Relaxed crystal structures

ZrRuTe2 (Pmna), relaxed in r2SCAN:
{"group": "Pmna", "cell": {"a": 8.307, "b": 7.67, "c": 6.615}, "sites": [["Zr", "4e", 0.2972, 0, 0], ["Ru", "4h", 0, 0.1137, 0.1635], ["Te", "4g", 0.25, 0.3232, 0.25], ["Te", "4h", 0, 0.2215, 0.7743]]}

ZrRuTe4 (P21/m), relaxed in r2SCAN:
{"group": "P2_1/m", "cell": {"a": 12.729, "b": 3.904, "c": 6.825, "beta": 90.5}, "sites": [["Ru", "2e", 0.147, 0.25, 0.982], ["Zr", "2e", 0.3572, 0.75, 0.0013], ["Te", "2e", 0.2846, 0.25, 0.2761], ["Te", "2e", 0.0474, 0.75, 0.1841], ["Te", "2e", 0.1858, 0.75, 0.7299], ["Te", "2e", 0.4558, 0.25, 0.7408]]}

RuPt2Au2 (R-3m), relaxed in r2SCAN:
{"group": "R-3m", "cell": {"a": 2.795, "c": 35.059}, "sites": [["Ru", "3a", 0, 0, 0], ["Pt", "6c", 0, 0, 0.3947], ["Au", "6c", 0, 0, 0.2026]]}

Ru6PdPt6Au8 (C2/m), relaxed in r2SCAN:
{"group": "C2/m", "cell": {"a": 4.83, "b": 8.365, "c": 16.278, "beta": 95.69}, "sites": [["Pd", "2a", 0, 0, 0], ["Au", "4g", 0, 0.3333, 0], ["Au", "4i", 0.3831, 0, 0.1518], ["Au", "8j", 0.3848, 0.3339, 0.1518], ["Pt", "4i", 0.7674, 0, 0.3023], ["Pt", "8j", 0.7675, 0.3333, 0.3024], ["Ru", "4i", 0.1464, 0, 0.4389], ["Ru", "8j", 0.1462, 0.3333, 0.4387]]}

Nb2RuMo2Te4 (P4/m), relaxed in r2SCAN:
{"group": "P4/m", "cell": {"a": 10.716, "c": 4.843}, "sites": [["Ru", "2g", 0, 0, 0.2497], ["Nb", "4j", 0.068, 0.2127, 0], ["Mo", "4k", 0.194, 0.0994, 0.5], ["Te", "4j", 0.3297, 0.1692, 0], ["Te", "4k", 0.112, 0.3476, 0.5]]}

Ru9Pt8Cu6Au4 (Cm), relaxed in r2SCAN:
{"group": "Cm", "cell": {"a": 4.751, "b": 8.227, "c": 19.806, "beta": 94.6}, "sites": [["Pt", "2a", 0.001, 0, 0.003], ["Au", "4b", -0.0009, 0.3339, 0.0025], ["Cu", "2a", 0.3624, 0, 0.1119], ["Cu", "4b", 0.3713, 0.3363, 0.1118], ["Pt", "2a", 0.7368, 0, 0.2188], ["Pt", "4b", 0.7377, 0.3329, 0.2189], ["Ru", "2a", 0.1091, 0, 0.3339], ["Ru", "4b", 0.1092, 0.3334, 0.3339], ["Ru", "2a", 0.8106, 0, 0.4378], ["Ru", "4b", 0.8104, 0.3334, 0.4378], ["Ru", "2a", 0.1786, 0, 0.5416], ["Ru", "4b", 0.1781, 0.3332, 0.5417], ["Pt", "2a", 0.8824, 0, 0.6569], ["Pt", "4b", 0.8835, 0.333, 0.6566], ["Cu", "2a", 0.5788, 0, 0.7637], ["Cu", "4b", 0.5891, 0.3355, 0.7638], ["Pt", "2a", 0.2874, 0, 0.872], ["Au", "4b", 0.289, 0.3338, 0.8728]]}

Ru6PdPt6Cu3Au5 (Cm), relaxed in r2SCAN:
{"group": "Cm", "cell": {"a": 4.791, "b": 8.302, "c": 15.721, "beta": 95.8}, "sites": [["Pd", "2a", -0.0004, 0, 0.0011], ["Au", "4b", -0.0003, 0.3333, 0.0016], ["Au", "2a", 0.3865, 0, 0.1612], ["Au", "4b", 0.3879, 0.3338, 0.1612], ["Cu", "2a", 0.7664, 0, 0.2995], ["Cu", "4b", 0.7675, 0.333, 0.2995], ["Pt", "2a", 0.1451, 0, 0.4334], ["Pt", "4b", 0.1451, 0.3333, 0.4336], ["Ru", "2a", 0.5263, 0, 0.5779], ["Ru", "4b", 0.526, 0.3331, 0.5779], ["Ru", "2a", 0.2337, 0, 0.7047], ["Ru", "4b", 0.235, 0.3337, 0.7048], ["Pt", "2a", 0.6159, 0, 0.8471], ["Pt", "4b", 0.6143, 0.3339, 0.8471]]}

Ru9Rh6PdAu8 (P-62m), relaxed in r2SCAN:
{"group": "P-62m", "cell": {"a": 4.774, "c": 18.16}, "sites": [["Pd", "1a", 0, 0, 0], ["Au", "2c", "1/3", "2/3", 0], ["Au", "6i", 0.3325, 0, 0.1385], ["Rh", "6i", 0.6663, 0, 0.27], ["Ru", "2e", 0, 0, 0.3855], ["Ru", "4h", "1/3", "2/3", 0.3854], ["Ru", "3g", 0.6672, 0, 0.5]]}

RuPtBi6 (Pmn21), relaxed in r2SCAN:
{"group": "Pmn2_1", "cell": {"a": 4.227, "b": 8.956, "c": 11.958}, "sites": [["Ru", "2a", 0, 0.8494, 0.52], ["Pt", "2a", 0, 0.3618, 0.9768], ["Bi", "2a", 0, 0.0455, 0.8932], ["Bi", "2a", 0, 0.5738, 0.6228], ["Bi", "2a", 0, 0.1492, 0.5836], ["Bi", "2a", 0, 0.6529, 0.9023], ["Bi", "2a", 0, 0.1199, 0.1743], ["Bi", "2a", 0, 0.6636, 0.3257]]}

RhBi3 (Pnma), relaxed in r2SCAN:
{"group": "Pnma", "cell": {"a": 8.864, "b": 4.385, "c": 11.415}, "sites": [["Rh", "4c", 0.1045, 0.25, 0.0155], ["Bi", "4c", 0.3169, 0.25, 0.3792], ["Bi", "4c", 0.3949, 0.25, 0.6701], ["Bi", "4c", 0.4093, 0.25, 0.0793]]}

Ru9Rh6PdAu8 (P31m), relaxed in r2SCAN:
{"group": "P31m", "cell": {"a": 4.769, "c": 18.226}, "sites": [["Au", "3c", 0.6677, 0, 0], ["Pd", "1a", 0, 0, 0.1384], ["Au", "2b", "1/3", "2/3", 0.1384], ["Rh", "3c", 0.3303, 0, 0.2672], ["Ru", "3c", 0.6669, 0, 0.3825], ["Ru", "3c", 0.3334, 0, 0.4966], ["Ru", "3c", 0.6667, 0, 0.611], ["Rh", "3c", 0.3335, 0, 0.7261], ["Au", "1a", 0, 0, 0.8573], ["Au", "2b", "1/3", "2/3", 0.8575]]}

Ru9Rh6PdAu8 (C2/m), relaxed in r2SCAN:
{"group": "C2/m", "cell": {"a": 4.762, "b": 8.249, "c": 36.535, "beta": 92.48}, "sites": [["Au", "4i", 0.8447, 0, 0.0356], ["Au", "8j", 0.8459, 0.3337, 0.0356], ["Pd", "4i", 0.5354, 0, 0.1043], ["Au", "8j", 0.5355, 0.3333, 0.1047], ["Au", "4i", 0.2256, 0, 0.1732], ["Au", "8j", 0.2242, 0.3338, 0.1732], ["Rh", "4i", 0.9133, 0, 0.2384], ["Rh", "8j", 0.913, 0.3332, 0.2384], ["Rh", "4i", 0.5999, 0, 0.2977], ["Rh", "8j", 0.5997, 0.3334, 0.2976], ["Ru", "4i", 0.286, 0, 0.3561], ["Ru", "8j", 0.2858, 0.3334, 0.3561], ["Ru", "4i", 0.638, 0, 0.4131], ["Ru", "8j", 0.638, 0.3333, 0.413], ["Ru", "4i", 0.3237, 0, 0.471], ["Ru", "8j", 0.3238, 0.3333, 0.471]]}
